Relaxed structures: CdInSbS

Films of CdInSbS with (11-20) faces were cut to different thicknesses. Each has the bulk's composition, and bare surfaces. Indices refer to the conventional cell of the ordered crystal (R3m). The in-plane lattice was held at the bulk's, and all atoms relaxed.

The (11-20) surface of CdInSbS (R3m), 4.4 Å film, relaxed in r2SCAN:
8
Lattice="7.5699 -0.017 0 -2.5934 7.2483 0 0 0 15.1995" pbc="T T F"
Sb 1.198 4.689 5.95
S 6.12 1.078 6.639
Cd -1.009 3.551 7.187
In 1.482 7.096 7.34
In 2.779 3.471 7.859
Cd -2.306 7.175 8.012
S 4.823 4.703 8.56
Sb 2.495 1.065 9.249

The (11-20) surface of CdInSbS (R3m), 4.4 Å film, relaxed in PBEsol:
8
Lattice="7.5187 -0.0127 0 -2.5719 7.1884 0 0 0 15.1995" pbc="T T F"
Sb 1.183 4.651 5.947
S 6.09 1.076 6.631
Cd -1.003 3.519 7.197
In 1.477 7.04 7.348
In 2.763 3.446 7.852
Cd -2.289 7.113 8.003
S 4.804 4.67 8.569
Sb 2.469 1.056 9.252

The (11-20) surface of CdInSbS (R3m), 6.6 Å film, relaxed in r2SCAN:
12
Lattice="7.5699 -0.017 0 -2.5934 7.2483 0 0 0 17.3989" pbc="T T F"
Sb 1.473 4.456 6.072
S 6.219 1.013 6.595
In 1.462 7.107 6.853
Cd -0.992 3.537 6.996
Cd 7.368 0.037 8.699
Sb 2.382 1.109 8.699
In 2.487 3.948 8.699
S 4.973 4.658 8.699
Cd -0.992 3.537 10.402
In 1.462 7.107 10.546
S 6.219 1.013 10.804
Sb 1.473 4.456 11.327

The (11-20) surface of CdInSbS (R3m), 6.6 Å film, relaxed in PBEsol:
12
Lattice="7.5187 -0.0127 0 -2.5719 7.1884 0 0 0 17.3989" pbc="T T F"
Sb 1.468 4.409 6.082
S 6.188 1.004 6.6
In 1.449 7.048 6.881
Cd -0.971 3.496 7.032
Cd 7.294 0.044 8.699
Sb 2.34 1.117 8.699
In 2.474 3.944 8.699
S 4.954 4.635 8.699
Cd -0.971 3.496 10.367
In 1.449 7.048 10.518
S 6.188 1.004 10.799
Sb 1.468 4.409 11.317

The (11-20) surface of CdInSbS (R3m), 8.8 Å film, relaxed in r2SCAN:
16
Lattice="7.5699 -0.017 0 -2.5934 7.2483 0 0 0 19.5984" pbc="T T F"
Sb 1.406 4.493 5.902
S 6.247 1.003 6.705
In 1.515 7.035 7.005
Cd -0.93 3.539 7.1
In 2.578 3.81 8.382
Cd 7.46 0.014 8.703
S 4.973 4.628 8.717
Sb 2.495 1.042 8.867
Sb 1.199 4.666 10.731
S 6.27 1.004 10.881
Cd 6.163 3.638 10.895
In 3.874 0.186 11.217
Cd -2.227 7.163 12.498
In 2.812 3.411 12.594
S 4.95 4.627 12.893
Sb 2.703 0.869 13.696

The (11-20) surface of CdInSbS (R3m), 8.8 Å film, relaxed in PBEsol:
16
Lattice="7.5187 -0.0127 0 -2.5719 7.1884 0 0 0 19.5984" pbc="T T F"
Sb 1.386 4.459 5.904
S 6.216 0.995 6.731
Cd -0.907 3.501 7.144
In 1.506 6.971 7.059
In 2.569 3.787 8.364
Cd 7.4 0.016 8.721
S 4.951 4.601 8.725
Sb 2.465 1.042 8.907
Sb 1.179 4.636 10.691
S 6.237 1.006 10.873
Cd 6.114 3.61 10.878
In 3.854 0.193 11.234
In 2.791 3.377 12.539
Cd -2.193 7.095 12.454
S 4.93 4.589 12.867
Sb 2.672 0.865 13.695

The (11-20) surface of CdInSbS (R3m), 11.0 Å film, relaxed in r2SCAN:
20
Lattice="7.5699 -0.017 0 -2.5934 7.2483 0 0 0 21.7978" pbc="T T F"
Sb 1.472 4.425 5.967
S 6.281 0.993 6.709
In 1.549 7.024 6.881
Cd -0.903 3.526 7.131
In 2.596 3.825 8.5
Sb 2.463 1.035 8.654
Cd 7.44 0.008 8.763
S 5.013 4.621 8.78
In 3.86 0.135 10.899
S 6.253 0.989 10.899
Cd 6.204 3.646 10.899
Sb 1.3 4.59 10.899
Cd 7.44 0.008 13.035
S 5.013 4.621 13.018
Sb 2.463 1.035 13.144
In 2.596 3.825 13.298
Cd -0.903 3.526 14.666
In 1.549 7.024 14.917
S 6.281 0.993 15.088
Sb 1.472 4.425 15.831

The (11-20) surface of CdInSbS (R3m), 11.0 Å film, relaxed in PBEsol:
20
Lattice="7.5187 -0.0127 0 -2.5719 7.1884 0 0 0 21.7978" pbc="T T F"
Sb 1.459 4.377 5.991
S 6.253 0.987 6.738
In 1.541 6.961 6.925
Cd -0.884 3.488 7.188
In 2.584 3.809 8.513
Sb 2.43 1.034 8.673
Cd 7.377 0.012 8.784
S 4.992 4.596 8.803
In 3.834 0.141 10.899
S 6.219 0.99 10.899
Cd 6.159 3.618 10.899
Sb 1.287 4.55 10.899
Cd 7.377 0.012 13.014
S 4.992 4.596 12.995
Sb 2.43 1.034 13.125
In 2.584 3.809 13.285
Cd -0.884 3.488 14.61
In 1.541 6.961 14.873
S 6.253 0.987 15.06
Sb 1.459 4.377 15.807
